Relaxed surfaces of Sr3Ga2O6 (I4/mmm)

Miller indices refer to the conventional cell with roughly a = 3.9 Å, c = 20.0 Å. A slab's termination, or an adsorbate's site, needn't be the most stable one. Unless it was free, the lattice is the bulk crystal's, which may come from another functional.

A (001) slab with CO added as an adsorbate (CGa8O25Sr12), relaxed in r2SCAN with the first 24 atoms held:
46
Lattice="7.7017 0 0 0 7.7017 0 0 0 23.3195" pbc="T T F"
O 0 0 6.452
O 3.851 0 6.452
O 0 3.851 6.452
O 3.851 3.851 6.452
Sr 1.925 1.925 6.763
Sr 5.776 1.925 6.763
Sr 1.925 5.776 6.763
Sr 5.776 5.776 6.763
Ga 0 0 8.304
Ga 3.851 0 8.304
Ga 0 3.851 8.304
Ga 3.851 3.851 8.304
O 1.925 0 8.704
O 5.776 0 8.704
O 0 1.925 8.704
O 3.851 1.925 8.704
O 1.925 3.851 8.704
O 5.776 3.851 8.704
O 0 5.776 8.704
O 3.851 5.776 8.704
Sr 1.925 1.925 10.41
Sr 5.776 1.925 10.41
Sr 1.925 5.776 10.41
Sr 5.776 5.776 10.41
O 1.926 0.001 12.122
O 5.776 -0.001 12.13
O -0.001 1.924 12.113
O 3.852 1.924 12.115
O 1.926 3.848 12.111
O 5.776 3.852 12.107
O 3.852 5.778 12.12
O 7.7 5.778 12.118
Ga 0.004 0 12.522
Ga 3.847 0 12.522
Ga 3.853 3.851 12.51
Ga 7.7 3.851 12.509
Sr 1.924 1.943 14.054
Sr 5.777 1.93 14.06
Sr 1.924 5.75 14.073
Sr 5.777 5.772 14.058
O 0 0.012 14.376
O 3.855 0.014 14.378
O 3.856 3.848 14.361
O 7.697 3.848 14.36
C 2.055 7.329 16.536
O 2.082 0.627 17.063

A (001) slab with CO added as an adsorbate (CGa8O25Sr12), relaxed in r2SCAN with the first 24 atoms held:
46
Lattice="7.7017 0 0 0 7.7017 0 0 0 23.3195" pbc="T T F"
O 0 0 6.452
O 3.851 0 6.452
O 0 3.851 6.452
O 3.851 3.851 6.452
Sr 1.925 1.925 6.763
Sr 5.776 1.925 6.763
Sr 1.925 5.776 6.763
Sr 5.776 5.776 6.763
Ga 0 0 8.304
Ga 3.851 0 8.304
Ga 0 3.851 8.304
Ga 3.851 3.851 8.304
O 1.925 0 8.704
O 5.776 0 8.704
O 0 1.925 8.704
O 3.851 1.925 8.704
O 1.925 3.851 8.704
O 5.776 3.851 8.704
O 0 5.776 8.704
O 3.851 5.776 8.704
Sr 1.925 1.925 10.41
Sr 5.776 1.925 10.41
Sr 1.925 5.776 10.41
Sr 5.776 5.776 10.41
O 1.919 0.001 12.115
O 5.786 0 12.131
O 3.849 1.931 12.076
O 1.915 3.851 12.093
O 5.786 3.852 12.091
O 3.852 5.774 12.096
O 7.699 5.795 12.086
O 0.001 1.9 12.223
Ga 3.85 0.006 12.502
Ga 0.002 3.859 12.531
Ga 3.848 3.853 12.46
Ga 0.001 7.692 12.456
Sr 2.001 1.965 14.138
Sr 5.674 2.003 14.127
Sr 1.985 5.737 14.098
Sr 5.748 5.757 14.077
O 3.853 0.006 14.335
O 3.848 3.844 14.321
O 7.698 3.936 14.361
O 0.072 7.455 14.374
C 7.491 0.614 15.593
O 0.814 0.823 16.21
